Relaxed structures from a DFT study of the hcp Ru(0001) / 12.3 F atoms per nm² / hcp Ru(0001) junction

They can include metastable forms and reference structures, such as a clean host or a free molecule. Learned potentials proposed many of the starting structures, and made any amorphous part.

The stack (F7Ru91), relaxed in r2SCAN under constraints:
98
Lattice="8.1131 0 0 -4.0565 7.0261 0 0 0 35" pbc="T T F"
Ru 0 1.561 6.5
Ru 2.704 1.561 6.5
Ru 5.409 1.561 6.5
Ru -1.352 3.903 6.5
Ru 1.352 3.903 6.5
Ru 4.057 3.903 6.5
Ru -2.704 6.245 6.5
Ru 0 6.245 6.5
Ru 2.704 6.245 6.5
Ru 0 0 8.631
Ru 2.704 0 8.631
Ru 5.409 0 8.631
Ru -1.352 2.342 8.631
Ru 1.352 2.342 8.631
Ru 4.057 2.342 8.631
Ru -2.704 4.684 8.631
Ru 0 4.684 8.631
Ru 2.704 4.684 8.631
Ru 0 1.56 10.757
Ru 2.707 1.564 10.762
Ru 5.409 1.556 10.762
Ru -1.349 3.902 10.761
Ru 1.353 3.905 10.765
Ru 4.056 3.901 10.765
Ru -2.707 6.239 10.762
Ru 0.005 6.24 10.762
Ru 2.701 6.24 10.766
Ru 2.693 0.006 12.916
Ru 5.414 0.007 12.926
Ru 8.106 -0.001 12.905
Ru 1.349 2.346 12.907
Ru 4.068 2.342 12.912
Ru 6.755 2.345 12.923
Ru -0.004 4.677 12.926
Ru 2.709 4.68 12.935
Ru 5.413 4.674 12.911
Ru 0.014 1.551 14.936
Ru 0.006 6.241 14.922
Ru 2.687 1.594 14.955
Ru 5.415 1.556 14.969
Ru -1.345 3.898 14.969
Ru 1.36 3.888 14.962
Ru 4.062 3.898 14.97
Ru -2.743 6.243 14.954
Ru 2.718 6.242 14.962
Ru 2.34 0.193 17.031
F 0.437 1.298 17.032
F 5.471 1.533 17.032
F -1.3 3.852 17.032
F 1.365 3.868 17.032
F 4.079 3.888 17.032
F 0.041 6.208 17.032
F 2.731 6.243 17.032
Ru 0.016 1.55 19.127
Ru 2.689 1.593 19.109
Ru 5.417 1.556 19.095
Ru -1.343 3.898 19.095
Ru 1.362 3.888 19.101
Ru 4.064 3.898 19.094
Ru -2.741 6.243 19.109
Ru 0.008 6.241 19.142
Ru 2.72 6.241 19.101
Ru 2.696 0.006 21.148
Ru 5.416 0.006 21.138
Ru 6.757 2.344 21.141
Ru -0.002 4.676 21.138
Ru 2.712 4.68 21.129
Ru 1.352 2.346 21.157
Ru 4.07 2.342 21.152
Ru -2.698 4.674 21.153
Ru 4.052 7.025 21.158
Ru 0.003 1.559 23.307
Ru 2.709 1.564 23.302
Ru 5.412 1.556 23.302
Ru -1.347 3.902 23.303
Ru 1.355 3.905 23.299
Ru 4.059 3.901 23.299
Ru -2.705 6.239 23.302
Ru 0.007 6.24 23.302
Ru 2.703 6.24 23.298
Ru 0.002 0 25.433
Ru 2.706 0 25.433
Ru 5.411 0 25.433
Ru -1.35 2.342 25.433
Ru 1.354 2.342 25.433
Ru 4.059 2.342 25.433
Ru -2.702 4.684 25.433
Ru 0.002 4.684 25.433
Ru 2.706 4.684 25.433
Ru 0.002 1.561 27.564
Ru 2.706 1.561 27.564
Ru 5.411 1.561 27.564
Ru -1.35 3.903 27.564
Ru 1.354 3.903 27.564
Ru 4.059 3.903 27.564
Ru -2.702 6.245 27.564
Ru 0.002 6.245 27.564
Ru 2.706 6.245 27.564

The stack (F7Ru90), relaxed in r2SCAN under constraints:
97
Lattice="8.1131 0 0 -4.0565 7.0261 0 0 0 35" pbc="T T F"
Ru 0 1.561 6.5
Ru 2.704 1.561 6.5
Ru 5.409 1.561 6.5
Ru -1.352 3.903 6.5
Ru 1.352 3.903 6.5
Ru 4.057 3.903 6.5
Ru -2.704 6.245 6.5
Ru 0 6.245 6.5
Ru 2.704 6.245 6.5
Ru 0 0 8.631
Ru 2.704 0 8.631
Ru 5.409 0 8.631
Ru -1.352 2.342 8.631
Ru 1.352 2.342 8.631
Ru 4.057 2.342 8.631
Ru -2.704 4.684 8.631
Ru 0 4.684 8.631
Ru 2.704 4.684 8.631
Ru -0.002 1.558 10.765
Ru 2.704 1.557 10.763
Ru 5.41 1.558 10.765
Ru -1.352 3.899 10.763
Ru 1.351 3.901 10.761
Ru 4.058 3.901 10.761
Ru -2.704 6.245 10.767
Ru 0 6.245 10.767
Ru 2.704 6.246 10.762
Ru -1.352 2.341 12.928
Ru 1.351 2.342 12.92
Ru 4.058 2.342 12.92
Ru -2.702 4.685 12.913
Ru -0.002 4.685 12.913
Ru 2.704 4.682 12.911
Ru -4.055 7.025 12.928
Ru -1.352 7.024 12.925
Ru 1.351 7.025 12.928
Ru -1.352 3.899 14.95
Ru 1.374 3.898 14.927
Ru 4.035 3.898 14.927
Ru 2.704 6.223 14.948
Ru 0.006 1.568 14.951
Ru 2.704 1.583 14.952
Ru 5.403 1.568 14.951
Ru -2.71 6.23 14.956
Ru 0.006 6.23 14.956
F 0.021 1.589 16.997
F 2.704 1.612 17.003
F 5.387 1.588 16.997
F -1.352 3.893 17
F -2.726 6.197 17.003
F 0.021 6.197 17.003
F 2.704 6.174 16.996
Ru 0.006 1.555 19.043
Ru 5.403 1.555 19.043
Ru -1.352 3.886 19.049
Ru -2.71 6.217 19.048
Ru 0.006 6.217 19.048
Ru 2.704 6.202 19.047
Ru 2.704 1.562 19.051
Ru 1.374 3.887 19.072
Ru 4.035 3.887 19.072
Ru 1.351 0.76 21.071
Ru 4.058 0.76 21.071
Ru 6.761 0.761 21.074
Ru -0.002 3.1 21.086
Ru 2.704 3.103 21.088
Ru 5.411 3.1 21.086
Ru -1.352 5.444 21.071
Ru 1.351 5.444 21.079
Ru 4.058 5.444 21.079
Ru 0 1.54 23.232
Ru 2.704 1.539 23.237
Ru 5.409 1.54 23.232
Ru -1.352 3.886 23.236
Ru 1.351 3.885 23.238
Ru 4.058 3.885 23.238
Ru -2.703 6.227 23.234
Ru -0.002 6.227 23.234
Ru 2.704 6.228 23.236
Ru 1.352 0.759 25.368
Ru 4.057 0.759 25.368
Ru 6.761 0.759 25.368
Ru 0 3.101 25.368
Ru 2.704 3.101 25.368
Ru 5.409 3.101 25.368
Ru -1.352 5.443 25.368
Ru 1.352 5.443 25.368
Ru 4.057 5.443 25.368
Ru 0 1.54 27.499
Ru 2.704 1.54 27.499
Ru 5.409 1.54 27.499
Ru -1.352 3.882 27.499
Ru 1.352 3.882 27.499
Ru 4.057 3.882 27.499
Ru -2.704 6.224 27.499
Ru 0 6.224 27.499
Ru 2.704 6.224 27.499

The stack (F7Ru91), relaxed in r2SCAN under constraints:
98
Lattice="8.1131 0 0 -4.0565 7.0261 0 0 0 35" pbc="T T F"
Ru 0 1.561 6.5
Ru 2.704 1.561 6.5
Ru 5.409 1.561 6.5
Ru -1.352 3.903 6.5
Ru 1.352 3.903 6.5
Ru 4.057 3.903 6.5
Ru -2.704 6.245 6.5
Ru 0 6.245 6.5
Ru 2.704 6.245 6.5
Ru 0 0 8.631
Ru 2.704 0 8.631
Ru 5.409 0 8.631
Ru -1.352 2.342 8.631
Ru 1.352 2.342 8.631
Ru 4.057 2.342 8.631
Ru -2.704 4.684 8.631
Ru 0 4.684 8.631
Ru 2.704 4.684 8.631
Ru 0.001 1.564 10.762
Ru 2.705 1.554 10.762
Ru 5.407 1.561 10.761
Ru -1.354 3.907 10.767
Ru 1.347 3.905 10.761
Ru 4.061 3.903 10.762
Ru -2.698 6.239 10.762
Ru -0.006 6.242 10.767
Ru 2.701 6.241 10.762
Ru 2.703 0.004 12.933
Ru 8.11 0.001 12.901
Ru -1.347 2.348 12.916
Ru 4.041 2.35 12.913
Ru 1.36 2.35 12.899
Ru 0.001 4.682 12.941
Ru 2.7 4.674 12.899
Ru 5.403 4.681 12.933
Ru 1.349 7.017 12.916
Ru 5.4 1.564 14.908
Ru -2.728 6.257 14.94
Ru -0.012 1.559 14.952
Ru 2.688 1.563 14.967
Ru -1.353 3.903 14.968
Ru 1.348 3.903 14.972
Ru 4.045 3.916 14.967
Ru -0.002 6.242 14.968
Ru 2.698 6.253 14.954
F 2.696 1.546 17.035
F 5.396 1.572 17.022
F -1.384 3.932 17.033
F 1.35 3.9 17.034
F 4.063 3.918 17.034
F -0.041 6.255 17.033
F -3.126 6.49 17.036
Ru 7.148 0.563 17.105
Ru 0.098 1.541 19.121
Ru 2.736 1.533 19.106
Ru 5.45 1.532 19.135
Ru -1.317 3.88 19.1
Ru 1.388 3.878 19.098
Ru 4.093 3.885 19.106
Ru -2.671 6.222 19.135
Ru 0.034 6.218 19.099
Ru 2.766 6.164 19.12
Ru 4.102 0.741 21.141
Ru 2.746 3.093 21.134
Ru 5.46 3.093 21.14
Ru -1.301 5.429 21.148
Ru 1.408 0.747 21.167
Ru 6.82 0.74 21.153
Ru 0.041 3.1 21.159
Ru 1.386 5.43 21.157
Ru 4.108 5.425 21.166
Ru 0.051 1.533 23.309
Ru 2.756 1.532 23.304
Ru 5.452 1.532 23.307
Ru -1.308 3.87 23.311
Ru 1.4 3.871 23.305
Ru 4.104 3.867 23.304
Ru -2.657 6.213 23.314
Ru 0.048 6.217 23.31
Ru 2.749 6.208 23.308
Ru 1.4 0.746 25.439
Ru 4.104 0.746 25.439
Ru 6.809 0.746 25.439
Ru 0.048 3.088 25.439
Ru 2.752 3.088 25.439
Ru 5.457 3.088 25.439
Ru -1.304 5.43 25.439
Ru 1.4 5.43 25.439
Ru 4.104 5.43 25.439
Ru 0.048 1.527 27.57
Ru 2.752 1.527 27.57
Ru 5.457 1.527 27.57
Ru -1.304 3.869 27.57
Ru 1.4 3.869 27.57
Ru 4.104 3.869 27.57
Ru -2.656 6.211 27.57
Ru 0.048 6.211 27.57
Ru 2.752 6.211 27.57

The stack (F7Ru90), relaxed in r2SCAN under constraints:
97
Lattice="8.1131 0 0 -4.0565 7.0261 0 0 0 35" pbc="T T F"
Ru 0 1.561 6.5
Ru 2.704 1.561 6.5
Ru 5.409 1.561 6.5
Ru -1.352 3.903 6.5
Ru 1.352 3.903 6.5
Ru 4.057 3.903 6.5
Ru -2.704 6.245 6.5
Ru 0 6.245 6.5
Ru 2.704 6.245 6.5
Ru 0 0 8.631
Ru 2.704 0 8.631
Ru 5.409 0 8.631
Ru -1.352 2.342 8.631
Ru 1.352 2.342 8.631
Ru 4.057 2.342 8.631
Ru -2.704 4.684 8.631
Ru 0 4.684 8.631
Ru 2.704 4.684 8.631
Ru 0 1.559 10.769
Ru 2.703 1.559 10.762
Ru 5.41 1.559 10.762
Ru -1.352 3.899 10.762
Ru 1.352 3.899 10.762
Ru 4.057 3.901 10.761
Ru -2.706 6.244 10.763
Ru 0 6.243 10.765
Ru 2.706 6.244 10.763
Ru 0 0.002 12.928
Ru 2.704 0 12.917
Ru 5.409 0 12.917
Ru -1.35 2.34 12.928
Ru 1.35 2.34 12.928
Ru 4.057 2.342 12.918
Ru -2.704 4.684 12.917
Ru 0 4.683 12.917
Ru 2.704 4.684 12.917
Ru 4.057 3.901 14.923
Ru 0 6.243 14.926
Ru 0 1.559 14.962
Ru 2.716 1.56 14.951
Ru 5.397 1.56 14.951
Ru -1.358 3.911 14.951
Ru 1.358 3.911 14.951
Ru -2.7 6.233 14.951
Ru 2.7 6.233 14.951
F 0 1.557 17.006
F 2.744 1.556 17.006
F 5.368 1.557 17.006
F -1.373 3.934 17.006
F 1.373 3.933 17.006
F -2.684 6.206 17.006
F 2.684 6.206 17.006
Ru 0 1.555 19.05
Ru 2.716 1.555 19.061
Ru 5.396 1.555 19.061
Ru -1.357 3.908 19.061
Ru 1.356 3.908 19.061
Ru 4.056 3.898 19.085
Ru -2.699 6.229 19.061
Ru 0 6.24 19.089
Ru 2.699 6.229 19.061
Ru 1.35 0.774 21.084
Ru 4.056 0.773 21.094
Ru 6.762 0.774 21.084
Ru 0 3.113 21.083
Ru 2.703 3.115 21.095
Ru 5.409 3.115 21.095
Ru -1.353 5.457 21.094
Ru 1.352 5.457 21.094
Ru 4.056 5.458 21.095
Ru 0 1.556 23.243
Ru 2.703 1.555 23.25
Ru 5.41 1.555 23.25
Ru -1.351 3.897 23.249
Ru 1.35 3.897 23.249
Ru 4.056 3.898 23.247
Ru -2.705 6.242 23.25
Ru 2.704 6.242 23.25
Ru 0 6.24 23.251
Ru 1.352 0.773 25.381
Ru 4.056 0.773 25.381
Ru 6.761 0.773 25.381
Ru 0 3.115 25.381
Ru 2.704 3.115 25.381
Ru 5.408 3.115 25.381
Ru -1.353 5.457 25.381
Ru 1.352 5.457 25.381
Ru 4.056 5.457 25.381
Ru 0 1.553 27.512
Ru 2.704 1.553 27.512
Ru 5.408 1.553 27.512
Ru -1.353 3.895 27.512
Ru 1.352 3.895 27.512
Ru 4.056 3.895 27.512
Ru -2.705 6.237 27.512
Ru 0 6.237 27.512
Ru 2.704 6.237 27.512

The stack (F7Ru92), relaxed in r2SCAN under constraints:
99
Lattice="8.1131 0 0 -4.0565 7.0261 0 0 0 35" pbc="T T F"
Ru 0 1.561 6.5
Ru 2.704 1.561 6.5
Ru 5.409 1.561 6.5
Ru -1.352 3.903 6.5
Ru 1.352 3.903 6.5
Ru 4.057 3.903 6.5
Ru -2.704 6.245 6.5
Ru 0 6.245 6.5
Ru 2.704 6.245 6.5
Ru 0 0 8.631
Ru 2.704 0 8.631
Ru 5.409 0 8.631
Ru -1.352 2.342 8.631
Ru 1.352 2.342 8.631
Ru 4.057 2.342 8.631
Ru -2.704 4.684 8.631
Ru 0 4.684 8.631
Ru 2.704 4.684 8.631
Ru 0.003 1.557 10.767
Ru 2.692 1.557 10.76
Ru 5.413 1.556 10.76
Ru -1.348 3.9 10.759
Ru 1.344 3.897 10.759
Ru 4.056 3.906 10.76
Ru -2.707 6.248 10.761
Ru -0.007 6.24 10.757
Ru 2.705 6.249 10.765
Ru -0.002 0.007 12.938
Ru -1.343 2.339 12.908
Ru 1.344 2.346 12.938
Ru 4.059 2.326 12.886
Ru -2.688 4.691 12.899
Ru -0.001 4.694 12.936
Ru 2.695 4.686 12.902
Ru -1.348 7.024 12.934
Ru 1.333 7.015 12.902
Ru 5.402 1.57 14.937
Ru 4.088 3.92 14.911
Ru -0.014 1.564 14.996
Ru 2.698 1.555 14.957
Ru -1.373 3.884 14.959
Ru 1.339 3.903 14.957
Ru -2.718 6.235 14.955
Ru -0.028 6.244 15.006
Ru 2.694 6.285 14.967
F 2.683 1.448 17.117
F 0.052 1.591 17.117
Ru 4.452 2.455 17.117
F -1.783 3.58 17.117
F 1.465 3.849 17.117
Ru 3.322 4.747 17.117
F -3.033 5.943 17.117
F -0.189 6.082 17.117
F 2.375 6.665 17.117
Ru -0.014 1.563 19.238
Ru -0.029 6.243 19.228
Ru 2.697 1.554 19.277
Ru 5.401 1.569 19.297
Ru -1.374 3.883 19.275
Ru 1.338 3.902 19.278
Ru 4.087 3.918 19.322
Ru -2.718 6.234 19.279
Ru 2.694 6.284 19.268
Ru -0.002 0.005 21.296
Ru -1.344 2.337 21.326
Ru 1.343 2.344 21.297
Ru 4.059 2.324 21.348
Ru -2.688 4.689 21.335
Ru -0.001 4.693 21.298
Ru 2.695 4.684 21.332
Ru -1.348 7.022 21.3
Ru 1.332 7.013 21.332
Ru 0.003 1.555 23.467
Ru 2.691 1.554 23.474
Ru 5.412 1.554 23.474
Ru -1.348 3.898 23.475
Ru 1.343 3.895 23.475
Ru 4.055 3.903 23.474
Ru -2.707 6.246 23.473
Ru -0.008 6.237 23.477
Ru 2.705 6.247 23.469
Ru 1.352 2.339 25.603
Ru 4.056 2.339 25.603
Ru 6.76 2.339 25.603
Ru -0.001 4.681 25.603
Ru 2.704 4.681 25.603
Ru 5.408 4.681 25.603
Ru -1.353 7.023 25.603
Ru 1.352 7.023 25.603
Ru 4.056 7.023 25.603
Ru -0.001 1.559 27.734
Ru 2.704 1.559 27.734
Ru 5.408 1.559 27.734
Ru -1.353 3.901 27.734
Ru 1.352 3.901 27.734
Ru 4.056 3.901 27.734
Ru -2.705 6.243 27.734
Ru 0 6.243 27.734
Ru 2.704 6.243 27.734

The stack (F7Ru93), relaxed in r2SCAN under constraints:
100
Lattice="8.1131 0 0 -4.0565 7.0261 0 0 0 35" pbc="T T F"
Ru 0 1.561 6.5
Ru 2.704 1.561 6.5
Ru 5.409 1.561 6.5
Ru -1.352 3.903 6.5
Ru 1.352 3.903 6.5
Ru 4.057 3.903 6.5
Ru -2.704 6.245 6.5
Ru 0 6.245 6.5
Ru 2.704 6.245 6.5
Ru 0 0 8.631
Ru 2.704 0 8.631
Ru 5.409 0 8.631
Ru -1.352 2.342 8.631
Ru 1.352 2.342 8.631
Ru 4.057 2.342 8.631
Ru -2.704 4.684 8.631
Ru 0 4.684 8.631
Ru 2.704 4.684 8.631
Ru -0.005 1.56 10.755
Ru 2.706 1.566 10.756
Ru 5.415 1.563 10.756
Ru -1.355 3.896 10.758
Ru 1.353 3.907 10.762
Ru 4.057 3.904 10.76
Ru -2.716 6.239 10.761
Ru 0.002 6.241 10.761
Ru 2.709 6.244 10.767
Ru 0.001 0.008 12.931
Ru -1.346 2.348 12.938
Ru 1.351 2.347 12.914
Ru 4.069 2.345 12.907
Ru -2.697 4.677 12.935
Ru -0.018 4.672 12.907
Ru 2.709 4.683 12.927
Ru -1.372 7.019 12.875
Ru 1.35 7.023 12.906
Ru 2.739 1.567 14.941
Ru -0.035 6.237 14.928
Ru 0.004 1.571 14.967
Ru 5.412 1.561 14.954
Ru -1.35 3.897 15.02
Ru 1.362 3.924 14.969
Ru 4.052 3.884 14.959
Ru -2.715 6.234 14.972
Ru 2.71 6.229 14.979
Ru 2.766 0.166 17.183
F 0.145 1.584 17.183
F 5.564 1.637 17.183
Ru 1.997 2.453 17.184
F 3.753 3.596 17.184
F -1.337 3.834 17.183
F 1.111 4.583 17.183
F -2.77 5.868 17.184
F 3.077 6.282 17.184
Ru 1.05 6.713 17.183
Ru -1.348 3.897 19.347
Ru 0.006 1.571 19.399
Ru 2.74 1.566 19.426
Ru 5.413 1.561 19.413
Ru 1.364 3.924 19.398
Ru 4.053 3.884 19.408
Ru -2.714 6.233 19.395
Ru -0.033 6.236 19.438
Ru 2.712 6.229 19.388
Ru 0.002 0.008 21.436
Ru -1.344 2.348 21.428
Ru -2.696 4.677 21.432
Ru 2.71 4.682 21.44
Ru 1.353 2.347 21.453
Ru 4.071 2.345 21.46
Ru -0.017 4.671 21.46
Ru -1.37 7.019 21.492
Ru 1.352 7.022 21.46
Ru -0.004 1.56 23.611
Ru 2.707 1.566 23.61
Ru 5.416 1.563 23.61
Ru -1.354 3.896 23.608
Ru 1.355 3.906 23.605
Ru 4.059 3.904 23.606
Ru -2.715 6.239 23.605
Ru 0.003 6.241 23.606
Ru 2.71 6.244 23.599
Ru 0.001 0 25.735
Ru 2.706 0 25.735
Ru 5.41 0 25.735
Ru -1.351 2.342 25.735
Ru 1.353 2.342 25.735
Ru 4.058 2.342 25.735
Ru -2.703 4.684 25.735
Ru 0.001 4.684 25.735
Ru 2.706 4.684 25.735
Ru 0.001 1.561 27.866
Ru 2.706 1.561 27.866
Ru 5.41 1.561 27.866
Ru -1.351 3.903 27.866
Ru 1.353 3.903 27.866
Ru 4.058 3.903 27.866
Ru -2.703 6.245 27.866
Ru 0.001 6.245 27.866
Ru 2.706 6.245 27.866

The stack (F7Ru91), relaxed in r2SCAN under constraints:
98
Lattice="8.1131 0 0 -4.0565 7.0261 0 0 0 35" pbc="T T F"
Ru 0 1.561 6.5
Ru 2.704 1.561 6.5
Ru 5.409 1.561 6.5
Ru -1.352 3.903 6.5
Ru 1.352 3.903 6.5
Ru 4.057 3.903 6.5
Ru -2.704 6.245 6.5
Ru 0 6.245 6.5
Ru 2.704 6.245 6.5
Ru 0 0 8.631
Ru 2.704 0 8.631
Ru 5.409 0 8.631
Ru -1.352 2.342 8.631
Ru 1.352 2.342 8.631
Ru 4.057 2.342 8.631
Ru -2.704 4.684 8.631
Ru 0 4.684 8.631
Ru 2.704 4.684 8.631
Ru -0.002 1.556 10.759
Ru 2.703 1.56 10.766
Ru 5.413 1.551 10.756
Ru -1.347 3.899 10.762
Ru 1.351 3.907 10.763
Ru 4.055 3.904 10.756
Ru -2.709 6.242 10.761
Ru 0.002 6.24 10.766
Ru 2.701 6.243 10.766
Ru 2.698 0.004 12.918
Ru 5.406 0.001 12.931
Ru 1.352 2.346 12.908
Ru 4.068 2.342 12.889
Ru 6.753 2.342 12.92
Ru -2.695 4.674 12.903
Ru -0.004 4.678 12.929
Ru 2.704 4.68 12.923
Ru 4.052 7.023 12.927
Ru -0.005 1.556 14.926
Ru 4.059 3.884 14.925
Ru -0.001 6.242 14.942
Ru 2.712 1.625 14.976
Ru 5.403 1.569 14.97
Ru -1.35 3.887 14.97
Ru 1.371 3.902 14.969
Ru -2.756 6.187 14.958
Ru 2.697 6.237 14.968
Ru 2.198 0.64 17.048
F 0.299 1.526 17.039
F 5.472 1.63 17.047
F -1.228 3.845 17.048
F 1.419 3.969 17.048
F -3.028 5.641 17.046
F 2.629 6.3 17.047
F -0.141 6.466 17.056
Ru 2.797 1.576 19.117
Ru 5.435 1.556 19.126
Ru -1.315 3.869 19.127
Ru 1.397 3.877 19.124
Ru -2.693 6.149 19.138
Ru 2.728 6.212 19.124
Ru 0.035 1.535 19.153
Ru 4.077 3.874 19.17
Ru 0.035 6.216 19.168
Ru 6.793 0.749 21.166
Ru 1.396 0.752 21.176
Ru 4.098 0.757 21.187
Ru 0.039 3.095 21.163
Ru 2.735 3.106 21.205
Ru 5.443 3.096 21.171
Ru -1.316 5.434 21.168
Ru 1.394 5.432 21.174
Ru 4.079 5.441 21.192
Ru 0.033 1.538 23.329
Ru 2.742 1.536 23.329
Ru 5.451 1.54 23.331
Ru -1.314 3.877 23.328
Ru 1.38 3.879 23.338
Ru 4.096 3.879 23.338
Ru -2.667 6.216 23.333
Ru 0.034 6.218 23.336
Ru 2.736 6.225 23.332
Ru 1.389 0.754 25.464
Ru 4.093 0.754 25.464
Ru 6.797 0.754 25.464
Ru 0.036 3.096 25.464
Ru 2.741 3.096 25.464
Ru 5.445 3.096 25.464
Ru -1.316 5.438 25.464
Ru 1.389 5.438 25.464
Ru 4.093 5.438 25.464
Ru 0.036 1.535 27.595
Ru 2.741 1.535 27.595
Ru 5.445 1.535 27.595
Ru -1.316 3.877 27.595
Ru 1.389 3.877 27.595
Ru 4.093 3.877 27.595
Ru -2.668 6.219 27.595
Ru 0.036 6.219 27.595
Ru 2.741 6.219 27.595

The stack (F7Ru89), relaxed in r2SCAN under constraints:
96
Lattice="8.1131 0 0 -4.0565 7.0261 0 0 0 35" pbc="T T F"
Ru 0 1.561 6.5
Ru 2.704 1.561 6.5
Ru 5.409 1.561 6.5
Ru -1.352 3.903 6.5
Ru 1.352 3.903 6.5
Ru 4.057 3.903 6.5
Ru -2.704 6.245 6.5
Ru 0 6.245 6.5
Ru 2.704 6.245 6.5
Ru 0 0 8.631
Ru 2.704 0 8.631
Ru 5.409 0 8.631
Ru -1.352 2.342 8.631
Ru 1.352 2.342 8.631
Ru 4.057 2.342 8.631
Ru -2.704 4.684 8.631
Ru 0 4.684 8.631
Ru 2.704 4.684 8.631
Ru 0 1.559 10.767
Ru 2.703 1.559 10.762
Ru 5.41 1.559 10.762
Ru -1.352 3.899 10.762
Ru 1.352 3.899 10.762
Ru 4.057 3.901 10.761
Ru -2.706 6.244 10.762
Ru 0 6.243 10.765
Ru 2.705 6.244 10.762
Ru 0 0.001 12.928
Ru 2.703 0.001 12.919
Ru 5.41 0.001 12.919
Ru -1.351 2.341 12.928
Ru 1.351 2.341 12.928
Ru 4.057 2.343 12.917
Ru 0 4.682 12.918
Ru 2.705 4.683 12.917
Ru 5.408 4.683 12.917
Ru 4.057 3.901 14.923
Ru 0 6.243 14.926
Ru 0 1.56 14.956
Ru 2.716 1.562 14.951
Ru 5.397 1.562 14.952
Ru -1.359 3.91 14.951
Ru 1.359 3.91 14.951
Ru -2.701 6.233 14.951
Ru 2.701 6.233 14.951
F 2.756 1.53 17.007
F 5.356 1.527 17.007
F 0 1.558 16.996
F -1.355 3.958 17.007
F 1.352 3.961 17.007
F -2.651 6.212 17.007
F 2.654 6.211 17.007
Ru 0 1.556 19.037
Ru 2.704 1.582 19.052
Ru 5.409 1.582 19.052
Ru -1.375 3.885 19.052
Ru 1.375 3.885 19.052
Ru 4.056 3.899 19.078
Ru -2.729 6.229 19.052
Ru 2.728 6.229 19.052
Ru 4.056 0.746 21.054
Ru 1.361 0.77 21.063
Ru 6.751 0.77 21.063
Ru 0 3.127 21.063
Ru 2.706 3.118 21.085
Ru 5.406 3.118 21.085
Ru -1.328 5.472 21.055
Ru 1.328 5.473 21.055
Ru 4.056 5.457 21.085
Ru 0 1.558 23.204
Ru 2.708 1.554 23.224
Ru 5.404 1.554 23.224
Ru -1.351 3.904 23.224
Ru 1.35 3.904 23.224
Ru 4.056 3.9 23.204
Ru -2.701 6.24 23.223
Ru 0 6.241 23.194
Ru 2.7 6.24 23.223
Ru 1.352 0.774 25.348
Ru 4.056 0.774 25.348
Ru 6.761 0.774 25.348
Ru 0 3.116 25.348
Ru 2.704 3.116 25.348
Ru 5.408 3.116 25.348
Ru -1.353 5.458 25.348
Ru 1.352 5.458 25.348
Ru 4.056 5.458 25.348
Ru 0 1.555 27.479
Ru 2.704 1.555 27.479
Ru 5.408 1.555 27.479
Ru -1.353 3.897 27.479
Ru 1.352 3.897 27.479
Ru 4.056 3.897 27.479
Ru -2.705 6.239 27.479
Ru 0 6.239 27.479
Ru 2.704 6.239 27.479

The stack (F7Ru89), relaxed in r2SCAN under constraints:
96
Lattice="8.1131 0 0 -4.0565 7.0261 0 0 0 35" pbc="T T F"
Ru 0 1.561 6.5
Ru 2.704 1.561 6.5
Ru 5.409 1.561 6.5
Ru -1.352 3.903 6.5
Ru 1.352 3.903 6.5
Ru 4.057 3.903 6.5
Ru -2.704 6.245 6.5
Ru 0 6.245 6.5
Ru 2.704 6.245 6.5
Ru 0 0 8.631
Ru 2.704 0 8.631
Ru 5.409 0 8.631
Ru -1.352 2.342 8.631
Ru 1.352 2.342 8.631
Ru 4.057 2.342 8.631
Ru -2.704 4.684 8.631
Ru 0 4.684 8.631
Ru 2.704 4.684 8.631
Ru 0.003 1.559 10.758
Ru 2.706 1.561 10.781
Ru 5.405 1.562 10.755
Ru -1.352 3.899 10.779
Ru 1.353 3.896 10.756
Ru 4.057 3.898 10.756
Ru -2.7 6.245 10.754
Ru -0.003 6.245 10.753
Ru 2.707 6.243 10.77
Ru 0.01 0.003 12.914
Ru 2.705 0.032 12.915
Ru 5.403 0.005 12.907
Ru -1.352 2.343 12.903
Ru 1.376 2.325 12.924
Ru 4.033 2.332 12.923
Ru -2.698 4.682 12.901
Ru -0.003 4.681 12.897
Ru 2.706 4.673 12.916
Ru 5.412 1.549 14.922
Ru -0.023 1.557 14.93
Ru -1.347 3.903 14.931
Ru 1.341 3.918 14.926
Ru 4.076 3.918 14.926
Ru -2.682 6.242 14.92
Ru 0.013 6.223 14.903
Ru 2.699 6.239 14.936
F 5.147 1.401 16.959
F 0.051 1.542 16.973
F 1.392 3.825 16.969
F 4.056 3.842 16.966
F -1.333 3.905 16.973
F 2.699 6.227 16.978
F -2.445 6.38 16.959
Ru 0.015 1.541 19.021
Ru 5.391 1.525 19.023
Ru -1.337 3.89 19.023
Ru 1.361 3.883 19.022
Ru 4.062 3.874 19.017
Ru -2.67 6.238 19.021
Ru 2.705 6.224 19.023
Ru 2.718 1.525 19.054
Ru -0.001 6.232 19.056
Ru 6.77 0.759 21.046
Ru 0.01 3.1 21.046
Ru 5.418 3.1 21.046
Ru 4.066 5.442 21.048
Ru 1.357 0.758 21.055
Ru 4.066 0.757 21.066
Ru 2.715 3.105 21.06
Ru -1.345 5.44 21.056
Ru 1.364 5.442 21.062
Ru 0.007 1.542 23.21
Ru 2.712 1.542 23.215
Ru 5.42 1.542 23.214
Ru -1.343 3.881 23.21
Ru 1.361 3.883 23.213
Ru 4.068 3.885 23.209
Ru -2.697 6.225 23.213
Ru 0.009 6.223 23.216
Ru 2.716 6.227 23.21
Ru 1.362 0.758 25.344
Ru 4.066 0.758 25.344
Ru 6.77 0.758 25.344
Ru 0.009 3.1 25.344
Ru 2.714 3.1 25.344
Ru 5.418 3.1 25.344
Ru -1.343 5.442 25.344
Ru 1.362 5.442 25.344
Ru 4.066 5.442 25.344
Ru 0.009 1.539 27.475
Ru 2.714 1.539 27.475
Ru 5.418 1.539 27.475
Ru -1.343 3.881 27.475
Ru 1.362 3.881 27.475
Ru 4.066 3.881 27.475
Ru -2.695 6.223 27.475
Ru 0.009 6.223 27.475
Ru 2.714 6.223 27.475
